Relaxed crystal structures

Re (P63/mmc), relaxed in r2SCAN:
{"group": "P6_3/mmc", "cell": {"a": 2.757, "c": 4.461}, "sites": [["Re", "2c", "1/3", "2/3", 0.25]]}

Hf2WOs (Fm-3m), relaxed in r2SCAN:
{"group": "Fm-3m", "cell": {"a": 6.542}, "sites": [["W", "4a", 0, 0, 0], ["Os", "4b", 0.5, 0.5, 0.5], ["Hf", "8c", 0.25, 0.25, 0.25]]}

Ta2WTc (Fm-3m), relaxed in r2SCAN:
{"group": "Fm-3m", "cell": {"a": 6.395}, "sites": [["W", "4a", 0, 0, 0], ["Tc", "4b", 0.5, 0.5, 0.5], ["Ta", "8c", 0.25, 0.25, 0.25]]}

Nb2WRe (Fm-3m), relaxed in r2SCAN:
{"group": "Fm-3m", "cell": {"a": 6.416}, "sites": [["W", "4a", 0, 0, 0], ["Re", "4b", 0.5, 0.5, 0.5], ["Nb", "8c", 0.25, 0.25, 0.25]]}

WRe2Al (Fm-3m), relaxed in r2SCAN:
{"group": "Fm-3m", "cell": {"a": 6.177}, "sites": [["W", "4a", 0, 0, 0], ["Al", "4b", 0.5, 0.5, 0.5], ["Re", "8c", 0.25, 0.25, 0.25]]}

HfW2Re (Fm-3m), relaxed in r2SCAN:
{"group": "Fm-3m", "cell": {"a": 6.395}, "sites": [["Hf", "4a", 0, 0, 0], ["Re", "4b", 0.5, 0.5, 0.5], ["W", "8c", 0.25, 0.25, 0.25]]}

Ta2WRe (P4/mmm), relaxed in r2SCAN:
{"group": "P4/mmm", "cell": {"a": 4.532, "c": 3.201}, "sites": [["Ta", "2e", 0, 0.5, 0.5], ["W", "1a", 0, 0, 0], ["Re", "1c", 0.5, 0.5, 0]]}

Ta2WRe (P4/nmm), relaxed in r2SCAN:
{"group": "P4/nmm", "origin": 2, "cell": {"a": 3.192, "c": 12.941}, "sites": [["W", "2c", 0.25, 0.25, 0.0587], ["Ta", "2c", 0.25, 0.25, 0.812], ["Re", "2c", 0.25, 0.25, 0.3106], ["Ta", "2c", 0.25, 0.25, 0.5681]]}
